Relaxed surfaces of Zn3Pt (Pm-3m)

Miller indices refer to the conventional cell with roughly a = 3.8 Å. A slab's termination, or an adsorbate's site, needn't be the most stable one. Unless it was free, the lattice is the bulk crystal's, which may come from another functional.

A (111) slab (7 Pt and 21 Zn atoms), relaxed in r2SCAN:
28
Lattice="5.4066 0 0 2.7033 4.6823 0 0 0 27.4635" pbc="T T F"
Zn 1.351 0.78 7
Zn 4.055 0.78 7
Zn 2.703 3.122 7
Pt 5.407 3.122 7.235
Pt 2.703 1.561 9.324
Zn 5.407 1.551 9.321
Zn 4.046 3.907 9.321
Zn 6.767 3.907 9.321
Pt 0 0 11.525
Zn 2.703 0.005 11.525
Zn 1.356 2.339 11.525
Zn 4.051 2.339 11.525
Zn 1.352 0.78 13.732
Zn 4.055 0.78 13.732
Zn 2.703 3.122 13.732
Pt 5.407 3.122 13.732
Pt 2.703 1.561 15.938
Zn 5.407 1.556 15.938
Zn 4.051 3.904 15.938
Zn 6.762 3.904 15.938
Pt 0 0 18.139
Zn 2.703 0.01 18.143
Zn 1.361 2.336 18.143
Zn 4.046 2.336 18.143
Pt 5.407 3.122 20.229
Zn 1.352 0.781 20.464
Zn 4.055 0.781 20.464
Zn 2.703 3.121 20.464

A (110) slab (12 Pt and 36 Zn atoms), relaxed in r2SCAN:
48
Lattice="5.4066 0 0 0 7.6461 0 0 0 30.4399" pbc="T T F"
Zn 0 0 7.283
Pt 2.703 0 7.488
Zn 1.345 2.014 8.285
Zn 4.062 2.014 8.285
Zn 1.345 5.632 8.285
Zn 4.062 5.632 8.285
Pt 0 3.823 9.565
Zn 2.703 3.823 9.72
Zn 2.703 0 9.944
Pt 0 0 10.005
Zn 1.337 1.98 11.122
Zn 4.07 1.98 11.122
Zn 1.337 5.666 11.122
Zn 4.07 5.666 11.122
Pt 2.703 0 12.523
Zn 0 3.823 12.471
Pt 2.703 3.823 12.534
Zn 0 0 12.581
Zn 1.352 1.91 13.861
Zn 4.054 1.91 13.861
Zn 1.352 5.736 13.861
Zn 4.054 5.736 13.861
Zn 2.703 0 15.201
Pt 0 3.823 15.179
Zn 2.703 3.823 15.239
Pt 0 0 15.26
Zn 1.352 1.913 16.579
Zn 4.054 1.913 16.579
Zn 1.352 5.733 16.579
Zn 4.054 5.733 16.579
Pt 2.703 0 17.906
Zn 0 3.823 17.859
Pt 2.703 3.823 17.917
Zn 0 0 17.969
Zn 1.337 1.843 19.318
Zn 4.07 1.843 19.318
Zn 1.337 5.803 19.318
Zn 4.07 5.803 19.318
Pt 0 3.823 20.435
Zn 2.703 3.823 20.496
Zn 2.703 0 20.72
Pt 0 0 20.875
Zn 1.345 1.809 22.155
Zn 4.062 1.809 22.155
Zn 1.345 5.837 22.155
Zn 4.062 5.837 22.155
Pt 2.703 3.823 22.952
Zn 0 3.823 23.157

A (221) slab (16 Pt and 48 Zn atoms), relaxed in r2SCAN:
64
Lattice="5.4066 0 0 0 16.2199 0 0 0 24.4149" pbc="T T F"
Zn 1.341 1.09 7.317
Zn 4.065 1.09 7.317
Zn 0 15.136 7.686
Zn 2.703 6.978 7.766
Pt 0 6.892 7.94
Pt 2.703 15.22 8.016
Zn 1.367 4.764 8.097
Zn 4.04 4.764 8.097
Zn 1.341 13.012 8.252
Zn 4.066 13.012 8.252
Zn 2.703 10.902 8.845
Pt 2.703 2.692 8.864
Zn 0 2.67 8.964
Pt 0 10.946 9.13
Zn 1.336 8.645 9.303
Zn 4.07 8.645 9.303
Zn 1.368 0.416 9.845
Zn 4.038 0.416 9.845
Zn 0 6.279 10.33
Pt 2.703 6.282 10.353
Pt 0 14.433 10.407
Zn 2.703 14.37 10.46
Zn 1.373 4.039 10.858
Zn 4.034 4.039 10.858
Zn 1.36 12.213 10.995
Zn 4.047 12.213 10.995
Pt 2.703 9.903 11.312
Zn 0 9.877 11.491
Pt 0 1.856 11.596
Zn 2.703 1.856 11.577
Zn 1.355 7.694 12.075
Zn 4.051 7.694 12.075
Zn 1.355 15.735 12.34
Zn 4.051 15.735 12.34
Pt 0 5.353 12.819
Zn 2.703 5.353 12.838
Zn 0 13.552 12.923
Pt 2.703 13.526 13.103
Zn 1.36 11.216 13.42
Zn 4.047 11.216 13.42
Zn 1.373 3.17 13.557
Zn 4.034 3.17 13.557
Pt 0 8.995 14.008
Zn 2.703 9.059 13.955
Zn 0 0.93 14.085
Pt 2.703 0.926 14.062
Zn 1.368 6.793 14.57
Zn 4.038 6.793 14.57
Zn 1.336 14.784 15.112
Zn 4.07 14.784 15.112
Pt 0 12.483 15.285
Zn 0 4.539 15.451
Pt 2.703 4.517 15.551
Zn 2.703 12.527 15.57
Zn 1.341 10.417 16.163
Zn 4.066 10.417 16.163
Zn 1.367 2.445 16.318
Zn 4.04 2.445 16.318
Pt 2.703 8.208 16.399
Pt 0 0.316 16.475
Zn 2.703 0.23 16.649
Zn 0 8.293 16.729
Zn 1.341 6.118 17.098
Zn 4.065 6.118 17.098

A (211) slab (14 Pt and 42 Zn atoms), relaxed in r2SCAN:
56
Lattice="5.4066 0 0 0 13.2435 0 0 0 25.1453" pbc="T T F"
Zn 0 11.543 7.032
Pt 2.703 11.7 7.309
Zn 1.329 0.516 7.643
Zn 4.077 0.516 7.643
Zn 2.703 9.239 7.584
Zn 1.363 7.197 8.225
Zn 4.043 7.197 8.225
Pt 0 9.326 8.306
Zn 2.703 2.394 8.719
Pt 0 2.336 8.852
Zn 1.32 4.485 9.343
Zn 4.086 4.485 9.343
Zn 1.379 11.191 9.419
Zn 4.028 11.191 9.419
Zn 0 0.094 10.227
Pt 2.703 0.094 10.331
Zn 0 6.49 10.336
Pt 2.703 6.46 10.306
Zn 1.363 8.799 10.687
Zn 4.044 8.799 10.687
Zn 1.353 2.268 11.116
Zn 4.054 2.268 11.116
Pt 0 11.001 11.694
Zn 2.703 11.022 11.67
Pt 0 4.373 12.018
Zn 2.703 4.417 11.986
Zn 1.352 0 12.573
Zn 4.055 0 12.573
Zn 1.352 6.622 12.573
Zn 4.055 6.622 12.573
Pt 2.703 8.871 13.127
Zn 0 8.827 13.159
Zn 0 2.222 13.475
Pt 2.703 2.243 13.452
Zn 1.35 10.976 14.03
Zn 4.056 10.976 14.03
Zn 1.341 4.445 14.458
Zn 4.066 4.445 14.458
Pt 0 6.783 14.839
Zn 2.703 6.753 14.809
Pt 0 13.15 14.815
Zn 2.703 13.15 14.919
Zn 1.324 2.053 15.727
Zn 4.082 2.053 15.727
Zn 1.383 8.759 15.802
Zn 4.024 8.759 15.802
Pt 2.703 10.907 16.294
Zn 0 10.849 16.426
Pt 2.703 3.917 16.84
Zn 1.34 6.047 16.92
Zn 4.067 6.047 16.92
Zn 1.374 12.728 17.502
Zn 4.033 12.728 17.502
Zn 0 4.005 17.561
Pt 0 1.543 17.837
Zn 2.703 1.701 18.114
